Relaxed crystal structures

Y2C (R-3m), relaxed in rev-vdW-DF2:
{"group": "R-3m", "cell": {"a": 3.585, "c": 18.202}, "sites": [["Y", "6c", 0, 0, 0.2593], ["C", "3a", 0, 0, 0]]}

Y2N (R-3m), no spin, relaxed in rev-vdW-DF2:
{"group": "R-3m", "cell": {"a": 3.492, "c": 17.574}, "sites": [["Y", "6c", 0, 0, 0.2576], ["N", "3a", 0, 0, 0]]}

Y2N (P-3m1), no spin, relaxed in rev-vdW-DF2:
{"group": "P-3m1", "cell": {"a": 3.489, "c": 5.923}, "sites": [["Y", "2d", "1/3", "2/3", 0.225], ["N", "1a", 0, 0, 0]]}

Y3C2 (P-3m1), relaxed in rev-vdW-DF2:
{"group": "P-3m1", "cell": {"a": 3.611, "c": 9.086}, "sites": [["Y", "1a", 0, 0, 0], ["Y", "2d", "1/3", "2/3", 0.3012], ["C", "2d", "1/3", "2/3", 0.8255]]}

Y4C2Se (R-3m), relaxed in rev-vdW-DF2:
{"group": "R-3m", "cell": {"a": 3.686, "c": 38.377}, "sites": [["Y", "6c", 0, 0, 0.1194], ["Y", "6c", 0, 0, 0.2833], ["C", "6c", 0, 0, 0.42], ["Se", "3a", 0, 0, 0]]}

Y4C2Cl (R-3m), relaxed in rev-vdW-DF2:
{"group": "R-3m", "cell": {"a": 3.612, "c": 38.434}, "sites": [["Y", "6c", 0, 0, 0.1224], ["Y", "6c", 0, 0, 0.2797], ["C", "6c", 0, 0, 0.419], ["Cl", "3a", 0, 0, 0]]}

Y8C3O (R-3m), relaxed in rev-vdW-DF2:
{"group": "R-3m", "cell": {"a": 7.11, "c": 17.837}, "sites": [["Y", "6c", 0, 0, 0.2448], ["Y", "18h", 0.1647, 0.8353, 0.091], ["C", "9d", 0.5, 0, 0.5], ["O", "3b", 0, 0, 0.5]]}

YZnC (Cmcm), relaxed in rev-vdW-DF2:
{"group": "Cmcm", "cell": {"a": 3.577, "b": 10.628, "c": 4.908}, "sites": [["Y", "4c", 0, 0.1597, 0.25], ["Zn", "4c", 0, 0.4277, 0.25], ["C", "4c", 0, 0.8264, 0.25]]}
